Relaxed point defects in Ge2Sb2Te5 (P-3m1)

Each is one defect in a periodic cell, named by the atoms that it adds and removes. Nearby atoms may have rearranged, and its site needn't be the most stable one. Unless it was free, the lattice is the bulk crystal's, which may come from another functional.

Sb in place of one Ge atom (Ge31Sb33Te80, charge +1), relaxed in r2SCAN+rVV10:
144
Lattice="16.9824 0 0 8.4912 14.7072 0 0 0 17.2156" pbc="T T T"
Te 6.368 3.669 0.003
Te 10.606 3.671 0.001
Te 4.247 7.35 0.003
Te 8.49 7.346 0.004
Te 12.731 7.349 0.001
Te 16.981 7.352 0.005
Te 6.365 11.019 0
Te 10.611 11.019 0.001
Te 14.856 11.026 0.004
Te 19.103 11.024 0.004
Te 12.736 14.7 0.002
Te 16.98 14.7 0.004
Te 21.221 14.7 0.001
Ge 4.267 2.441 1.716
Ge 8.482 2.44 1.722
Ge 12.694 2.444 1.717
Sb 16.974 2.44 1.689
Ge 6.36 6.118 1.721
Ge 10.604 6.118 1.722
Ge 14.833 6.143 1.719
Ge 19.112 6.144 1.717
Ge 8.48 9.795 1.722
Ge 12.732 9.797 1.723
Ge 16.973 9.8 1.72
Ge 21.215 9.796 1.722
Ge 10.618 13.441 1.714
Ge 23.322 13.439 1.718
Ge 14.855 13.471 1.718
Ge 19.09 13.469 1.718
Te 2.174 1.2 3.431
Te 6.369 1.229 3.397
Te 10.604 1.228 3.395
Te 14.8 1.199 3.43
Te 4.242 4.909 3.391
Te 8.486 4.908 3.39
Te 12.732 4.909 3.392
Te 16.98 4.968 3.426
Te 6.362 8.585 3.389
Te 10.611 8.586 3.39
Te 14.858 8.59 3.396
Te 19.098 8.59 3.397
Te 8.485 12.261 3.391
Te 12.738 12.262 3.395
Te 16.978 12.265 3.39
Te 21.216 12.26 3.396
Sb 6.358 3.678 5.408
Sb 10.599 3.678 5.407
Sb 14.843 3.676 5.433
Sb 19.099 3.675 5.43
Sb 21.221 7.349 5.406
Sb 8.477 7.352 5.406
Sb 12.72 7.35 5.405
Sb 10.599 11.023 5.407
Sb 14.849 11.026 5.408
Sb 19.093 11.025 5.412
Sb 23.341 11.023 5.407
Sb 16.97 14.703 5.412
Sb 25.462 14.699 5.432
Sb 16.97 7.377 5.457
Sb 12.751 14.688 5.456
Sb 21.189 14.688 5.455
Te 4.256 2.458 7.13
Te 8.496 2.457 7.115
Te 12.735 2.456 7.131
Te 16.989 2.454 7.134
Te 6.377 6.135 7.116
Te 10.616 6.137 7.112
Te 14.859 6.135 7.131
Te 19.116 6.132 7.129
Te 8.495 9.807 7.117
Te 12.745 9.81 7.111
Te 16.987 9.826 7.139
Te 21.233 9.809 7.116
Te 10.619 13.479 7.13
Te 14.882 13.474 7.138
Te 19.089 13.472 7.142
Te 23.353 13.478 7.131
Te 2.113 1.214 10.101
Te 6.361 1.215 10.108
Te 10.601 1.212 10.104
Te 14.849 1.212 10.1
Te 4.237 4.888 10.106
Te 8.48 4.886 10.09
Te 12.727 4.887 10.104
Te 16.974 4.886 10.101
Te 6.35 8.569 10.087
Te 10.611 8.569 10.088
Te 14.851 8.567 10.106
Te 19.097 8.566 10.106
Te 8.482 12.243 10.104
Te 12.731 12.242 10.105
Te 16.974 12.241 10.114
Te 21.215 12.24 10.103
Sb 8.499 7.347 11.749
Sb 2.125 3.666 11.81
Sb 6.374 3.663 11.806
Sb 10.621 3.663 11.802
Sb 14.871 3.667 11.808
Sb 4.246 7.35 11.804
Sb 12.752 7.348 11.803
Sb 16.99 7.346 11.81
Sb 6.368 11.026 11.802
Sb 10.628 11.027 11.803
Sb 14.867 11.024 11.823
Sb 19.112 11.024 11.823
Sb 8.498 14.706 11.808
Sb 12.744 14.7 11.811
Sb 16.99 14.7 11.823
Sb 21.235 14.699 11.808
Te 4.251 2.438 13.83
Te 8.491 2.438 13.834
Te 12.729 2.437 13.827
Te 16.981 2.435 13.83
Te 6.383 6.121 13.824
Te 10.596 6.12 13.823
Te 14.854 6.114 13.83
Te 19.111 6.115 13.83
Te 8.49 9.775 13.827
Te 12.734 9.786 13.834
Te 16.983 9.786 13.835
Te 21.23 9.787 13.835
Te 10.613 13.462 13.829
Te 14.859 13.464 13.835
Te 19.105 13.464 13.833
Te 23.35 13.462 13.83
Ge 8.498 12.186 15.449
Ge 2.143 1.214 15.479
Ge 6.378 1.222 15.501
Ge 10.616 1.221 15.501
Ge 14.845 1.215 15.476
Ge 4.31 4.933 15.451
Ge 8.495 4.905 15.499
Ge 12.683 4.935 15.453
Ge 16.989 4.92 15.479
Ge 6.375 8.576 15.499
Ge 10.617 8.576 15.498
Ge 14.866 8.583 15.502
Ge 19.11 8.583 15.502
Ge 12.746 12.253 15.5
Ge 16.989 12.255 15.503
Ge 21.229 12.255 15.502
Te 2.164 3.699 17.187
Te 14.811 3.7 17.183
Te 8.487 14.651 17.183

Ge in place of one Sb atom (Ge33Sb31Te80, charge -1), relaxed in r2SCAN+rVV10:
144
Lattice="16.9824 0 0 8.4912 14.7072 0 0 0 17.2156" pbc="T T T"
Te 2.127 3.674 0.007
Te 6.377 3.675 0.004
Te 10.621 3.676 0.003
Te 14.867 3.674 0.005
Te 4.246 7.35 0.008
Te 8.498 7.346 0.004
Te 12.745 7.348 0.005
Te 16.986 7.352 0.007
Te 6.372 11.021 0.007
Te 10.622 11.02 0.006
Te 14.864 11.027 0.005
Te 19.108 11.027 0.007
Te 8.497 14.702 0.007
Te 12.745 14.702 0.006
Te 16.987 14.702 0.007
Te 21.232 14.705 0.009
Ge 8.485 2.422 1.742
Ge 16.973 2.429 1.736
Ge 6.354 6.127 1.743
Ge 10.616 6.124 1.738
Ge 14.852 6.116 1.727
Ge 19.102 6.119 1.725
Ge 12.731 9.789 1.725
Ge 16.977 9.794 1.722
Ge 21.222 9.79 1.725
Ge 10.598 13.475 1.738
Ge 14.857 13.471 1.725
Ge 19.099 13.471 1.726
Ge 23.351 13.471 1.734
Ge 4.177 2.405 1.79
Ge 12.788 2.404 1.783
Ge 8.484 9.868 1.793
Te 2.104 1.218 3.39
Te 6.372 1.231 3.39
Te 10.62 1.23 3.393
Te 14.881 1.219 3.389
Te 4.247 4.907 3.393
Te 8.494 4.908 3.398
Te 12.743 4.909 3.394
Te 16.986 4.906 3.392
Te 6.37 8.587 3.391
Te 10.62 8.587 3.393
Te 14.865 8.584 3.391
Te 19.11 8.585 3.391
Te 8.494 12.288 3.391
Te 12.74 12.262 3.389
Te 16.988 12.263 3.39
Te 21.236 12.262 3.39
Sb 6.353 3.673 5.415
Sb 10.607 3.673 5.416
Sb 14.868 3.651 5.424
Sb 19.069 3.655 5.43
Sb 8.476 7.356 5.413
Sb 12.727 7.355 5.417
Sb 16.971 7.353 5.417
Sb 21.212 7.357 5.419
Sb 14.844 11.032 5.417
Sb 19.094 11.031 5.417
Sb 10.589 11.063 5.427
Sb 23.345 11.063 5.432
Sb 12.688 14.699 5.426
Sb 16.968 14.703 5.419
Sb 21.247 14.698 5.43
Ge 16.968 0.001 5.465
Te 16.986 2.37 7.076
Te 4.247 2.453 7.129
Te 8.498 2.458 7.125
Te 12.748 2.452 7.13
Te 6.375 6.134 7.125
Te 10.619 6.136 7.121
Te 14.87 6.123 7.123
Te 19.108 6.126 7.124
Te 8.497 9.818 7.129
Te 12.739 9.82 7.123
Te 16.991 9.811 7.128
Te 21.237 9.818 7.127
Te 10.541 13.532 7.072
Te 14.854 13.488 7.123
Te 19.119 13.487 7.125
Te 23.432 13.534 7.071
Te 2.126 1.211 10.115
Te 6.375 1.214 10.118
Te 10.615 1.212 10.116
Te 14.864 1.21 10.116
Te 4.255 4.893 10.119
Te 8.495 4.888 10.113
Te 12.737 4.89 10.115
Te 16.987 4.89 10.109
Te 6.373 8.564 10.118
Te 10.618 8.562 10.117
Te 14.862 8.565 10.111
Te 19.113 8.566 10.111
Te 8.494 12.245 10.118
Te 12.738 12.245 10.111
Te 16.986 12.244 10.112
Te 21.233 12.244 10.109
Sb 8.511 -0.001 11.843
Sb 2.146 3.675 11.823
Sb 6.399 3.675 11.842
Sb 10.627 3.675 11.84
Sb 14.879 3.675 11.821
Sb 4.269 7.344 11.843
Sb 8.513 7.337 11.84
Sb 12.753 7.343 11.842
Sb 17.001 7.343 11.823
Sb 6.383 11.019 11.823
Sb 10.639 11.019 11.822
Sb 14.879 11.023 11.823
Sb 19.126 11.024 11.82
Sb 8.513 14.699 11.825
Sb 12.765 14.7 11.823
Sb 21.238 14.699 11.821
Te 4.246 2.436 13.841
Te 8.497 2.432 13.837
Te 12.745 2.434 13.84
Te 16.986 2.436 13.844
Te 6.372 6.114 13.838
Te 10.622 6.111 13.835
Te 14.867 6.113 13.838
Te 19.107 6.114 13.84
Te 8.494 9.792 13.84
Te 12.74 9.79 13.84
Te 16.985 9.792 13.839
Te 21.232 9.793 13.843
Te 10.616 13.467 13.844
Te 14.861 13.465 13.84
Te 19.112 13.465 13.842
Te 23.356 13.467 13.845
Ge 2.135 1.23 15.512
Ge 6.373 1.248 15.532
Ge 10.631 1.246 15.531
Ge 14.865 1.23 15.509
Ge 4.268 4.893 15.531
Ge 12.738 4.893 15.528
Ge 16.995 4.899 15.522
Ge 6.396 8.578 15.528
Ge 10.609 8.582 15.527
Ge 14.868 8.583 15.506
Ge 19.115 8.583 15.506
Ge 8.501 12.255 15.51
Ge 12.739 12.264 15.519
Ge 16.992 12.26 15.505
Ge 21.244 12.26 15.518
Ge 8.503 4.907 15.593
